Relaxed structures: Fm-3m Au(111) on R-3c Al2O3(01-12)

10 cells of Au(111) on 3 of Al2O3(01-12), with [1-21] along [01-1-1]; the film is strained by +1.6% and −2.0% in the plane and +0.3% along its normal. The learned potential PET-MAD placed the film on the substrate, for up to three pairs of terminations. DFT then relaxed up to 6 Å on each side of the interface, with the rest of the substrate held and the rest of the film rigid, and the same atoms of each slab alone.

The interface (Al60Au50O90), relaxed in r2SCAN+rVV10:
200
Lattice="0 5.1145 0 -14.2472 0 0 0 0 40.96" pbc="T T F"
O -11.106 1.017 6.518
O -6.357 1.017 6.518
O -1.608 1.017 6.518
O -10.264 3.575 6.519
O -5.515 3.575 6.519
O -0.766 3.575 6.519
Al -9.633 0.123 6.926
Al -4.884 0.123 6.926
Al -0.135 0.123 6.926
Al -11.737 2.68 6.926
Al -6.988 2.68 6.926
Al -2.239 2.68 6.926
O -13.317 1.597 7.432
O -8.568 1.597 7.432
O -3.819 1.597 7.432
O -12.803 4.154 7.432
O -8.053 4.154 7.432
O -3.304 4.154 7.432
Al -11.89 0.474 8.207
Al -7.141 0.474 8.207
Al -2.392 0.474 8.207
Al -14.229 3.032 8.208
Al -9.48 3.032 8.208
Al -4.731 3.032 8.208
O -11.137 2.291 8.657
O -6.388 2.291 8.657
O -1.639 2.291 8.657
O -10.233 4.849 8.658
O -5.484 4.849 8.658
O -0.735 4.849 8.658
O -12.609 0.562 9.933
O -7.86 0.562 9.933
O -3.111 0.562 9.933
O -13.511 3.118 9.934
O -8.762 3.118 9.934
O -4.013 3.118 9.934
Al -11.872 2.348 10.319
Al -7.122 2.348 10.319
Al -2.373 2.348 10.319
Al -9.499 4.905 10.32
Al -4.75 4.905 10.32
Al -0.001 4.905 10.32
O -10.418 1.233 11.027
O -5.669 1.233 11.027
O -0.92 1.233 11.027
O -10.953 3.791 11.027
O -6.203 3.791 11.027
O -1.454 3.791 11.027
Al -11.873 0.119 11.735
Al -7.124 0.119 11.735
Al -2.374 0.119 11.735
Al -9.498 2.676 11.735
Al -4.749 2.676 11.735
Al 0 2.676 11.735
O -12.6 1.909 12.091
O -7.851 1.909 12.091
O -3.102 1.909 12.091
O -13.52 4.466 12.091
O -8.771 4.466 12.091
O -4.022 4.466 12.091
O -11.145 0.206 13.436
O -6.396 0.206 13.436
O -1.647 0.206 13.436
O -10.225 2.763 13.436
O -5.476 2.763 13.436
O -0.727 2.763 13.436
Al -11.873 1.996 13.791
Al -7.124 1.996 13.791
Al -2.374 1.996 13.791
Al -9.498 4.553 13.791
Al -4.749 4.553 13.791
Al 0 4.553 13.791
O -13.327 0.881 14.499
O -8.578 0.881 14.499
O -3.829 0.881 14.499
O -12.793 3.438 14.499
O -8.044 3.438 14.499
O -3.295 3.438 14.499
Al -9.498 2.323 15.207
Al -4.749 2.323 15.207
Al 0 2.323 15.207
Al -11.873 4.881 15.207
Al -7.124 4.881 15.207
Al -2.374 4.881 15.207
O -11.145 1.556 15.562
O -6.396 1.556 15.562
O -1.647 1.556 15.562
O -10.225 4.114 15.562
O -5.476 4.114 15.562
O -0.727 4.114 15.562
O -13.52 2.411 16.908
O -8.771 2.411 16.908
O -4.022 2.411 16.908
O -12.6 4.968 16.908
O -7.851 4.968 16.908
O -3.102 4.968 16.908
Al -11.873 1.643 17.263
Al -7.124 1.643 17.263
Al -2.374 1.643 17.263
Al -9.498 4.201 17.263
Al -4.749 4.201 17.263
Al 0 4.201 17.263
O -10.42 0.527 17.96
O -5.667 0.528 17.96
O -0.92 0.527 17.969
O -10.954 3.086 17.959
O -6.202 3.084 17.961
O -1.454 3.084 17.969
Al -9.499 1.968 18.661
Al -4.744 1.968 18.674
Al -0.003 1.97 18.683
Al -11.878 4.525 18.674
Al -7.123 4.525 18.662
Al -2.372 4.527 18.683
O -7.854 1.205 19.046
O -8.768 3.762 19.046
O -12.607 1.201 19.058
O -3.103 1.202 19.062
O -13.519 3.759 19.062
O -4.014 3.759 19.059
O -10.228 2.032 20.331
O -6.394 4.589 20.332
O -5.465 2.031 20.352
O -0.721 2.031 20.37
O -11.156 4.588 20.351
O -1.654 4.588 20.37
Al -7.114 1.292 20.745
Al -9.508 3.849 20.745
Al -11.876 1.281 20.768
Al -2.378 1.284 20.779
Al -14.244 3.842 20.779
Al -4.745 3.838 20.769
O -13.307 0.156 21.548
O -8.571 0.16 21.503
O -3.826 0.159 21.546
O -12.795 2.716 21.545
O -8.052 2.717 21.503
O -3.314 2.713 21.549
Al -9.562 1.645 22.065
Al -4.841 1.637 22.148
Al -0.056 1.635 22.146
Al -11.78 4.194 22.146
Al -7.06 4.202 22.066
Al -2.317 4.192 22.148
O -6.392 0.768 22.444
O -10.23 3.325 22.443
O -11.07 0.769 22.453
O -1.602 0.769 22.474
O -5.553 3.326 22.454
O -0.771 3.326 22.474
Au -7.606 1.105 24.771
Au -1.909 1.145 24.843
Au -13.299 1.173 24.79
Au -8.99 3.663 24.771
Au -3.298 3.729 24.792
Au -0.44 3.703 24.841
Au -10.445 1.11 24.891
Au -4.682 1.159 24.869
Au -11.914 3.715 24.871
Au -6.149 3.667 24.89
Au -9.002 0.246 27.185
Au -3.302 0.243 27.234
Au -0.461 0.239 27.194
Au -11.865 0.267 27.239
Au -6.158 0.268 27.206
Au -13.295 2.8 27.234
Au -10.437 2.827 27.207
Au -7.593 2.803 27.184
Au -4.731 2.823 27.239
Au -1.887 2.797 27.195
Au -11.86 1.948 29.562
Au -9.01 1.948 29.562
Au -6.161 1.948 29.562
Au -3.311 1.948 29.562
Au -0.462 1.948 29.562
Au -13.284 4.505 29.562
Au -10.435 4.505 29.562
Au -7.585 4.505 29.562
Au -4.736 4.505 29.562
Au -1.886 4.505 29.562
Au -13.284 1.083 31.94
Au -10.434 1.083 31.94
Au -7.585 1.083 31.94
Au -4.735 1.083 31.94
Au -1.886 1.083 31.94
Au -11.859 3.64 31.94
Au -9.009 3.64 31.94
Au -6.16 3.64 31.94
Au -3.311 3.64 31.94
Au -0.461 3.64 31.94
Au -11.857 0.224 34.377
Au -9.008 0.224 34.377
Au -6.158 0.224 34.377
Au -3.309 0.224 34.377
Au -0.46 0.224 34.377
Au -13.282 2.782 34.377
Au -10.433 2.782 34.377
Au -7.583 2.782 34.377
Au -4.734 2.782 34.377
Au -1.884 2.782 34.377

The strained slab of Fm-3m Au(111) alone (Au50), relaxed in r2SCAN+rVV10:
50
Lattice="0 5.1145 0 -14.2472 0 0 0 0 23.04" pbc="T T F"
Au -13.287 1.145 6.786
Au -10.437 1.143 6.786
Au -7.587 1.143 6.786
Au -4.738 1.143 6.786
Au -1.889 1.144 6.786
Au -11.861 3.701 6.786
Au -9.012 3.7 6.786
Au -6.162 3.7 6.786
Au -3.313 3.701 6.786
Au -0.464 3.702 6.786
Au -11.861 0.265 9.179
Au -9.012 0.264 9.179
Au -6.162 0.264 9.179
Au -3.313 0.265 9.179
Au -0.464 0.265 9.179
Au -13.286 2.822 9.179
Au -10.437 2.822 9.179
Au -7.587 2.821 9.179
Au -4.738 2.821 9.179
Au -1.889 2.822 9.179
Au -11.862 1.948 11.525
Au -9.012 1.948 11.525
Au -6.163 1.948 11.525
Au -3.314 1.948 11.525
Au -0.464 1.948 11.525
Au -13.287 4.505 11.525
Au -10.437 4.505 11.525
Au -7.588 4.505 11.525
Au -4.738 4.505 11.525
Au -1.889 4.505 11.525
Au -13.286 1.083 13.903
Au -10.437 1.083 13.903
Au -7.587 1.083 13.903
Au -4.738 1.083 13.903
Au -1.888 1.083 13.903
Au -11.861 3.64 13.903
Au -9.012 3.64 13.903
Au -6.162 3.64 13.903
Au -3.313 3.64 13.903
Au -0.464 3.64 13.903
Au -11.86 0.224 16.34
Au -9.01 0.224 16.34
Au -6.161 0.224 16.34
Au -3.311 0.224 16.34
Au -0.462 0.224 16.34
Au -13.284 2.781 16.34
Au -10.435 2.781 16.34
Au -7.586 2.781 16.34
Au -4.736 2.781 16.34
Au -1.887 2.781 16.34
